Relaxed crystal structures

CaInCrS4 (Imma), relaxed in r2SCAN:
{"group": "Imma", "cell": {"a": 7.471, "b": 7.716, "c": 11.063}, "sites": [["Ca", "4e", 0, 0.25, 0.6286], ["In", "4a", 0, 0, 0], ["Cr", "4c", 0.25, 0.25, 0.25], ["S", "8h", 0, 0.041, 0.24], ["S", "8i", 0.2345, 0.25, 0.0283]]}

MgInCrSe4 (Imma), relaxed in r2SCAN:
{"group": "Imma", "cell": {"a": 7.717, "b": 7.819, "c": 11.125}, "sites": [["Mg", "4e", 0, 0.25, 0.6244], ["In", "4a", 0, 0, 0], ["Cr", "4c", 0.25, 0.25, 0.25], ["Se", "8h", 0, 0.0284, 0.2475], ["Se", "8i", 0.2425, 0.25, 0.0196]]}

CaInCrSe4 (Imma), relaxed in r2SCAN:
{"group": "Imma", "cell": {"a": 7.857, "b": 8.098, "c": 11.579}, "sites": [["Ca", "4e", 0, 0.25, 0.6288], ["In", "4a", 0, 0, 0], ["Cr", "4c", 0.25, 0.25, 0.25], ["Se", "8h", 0, 0.0401, 0.2407], ["Se", "8i", 0.2347, 0.25, 0.0271]]}

MgInCrO4 (Imma), relaxed in r2SCAN:
{"group": "Imma", "cell": {"a": 6.003, "b": 6.198, "c": 8.704}, "sites": [["Mg", "4e", 0, 0.25, 0.6217], ["In", "4a", 0, 0, 0], ["Cr", "4c", 0.25, 0.25, 0.25], ["O", "8h", 0, 0.0266, 0.2498], ["O", "8i", 0.2441, 0.25, 0.0193]]}

MgInCrO4 (Imma), relaxed in r2SCANh:
{"group": "Imma", "cell": {"a": 5.994, "b": 6.179, "c": 8.674}, "sites": [["Mg", "4e", 0, 0.25, 0.6215], ["In", "4a", 0, 0, 0], ["Cr", "4c", 0.25, 0.25, 0.25], ["O", "8h", 0, 0.0269, 0.2496], ["O", "8i", 0.2436, 0.25, 0.0191]]}
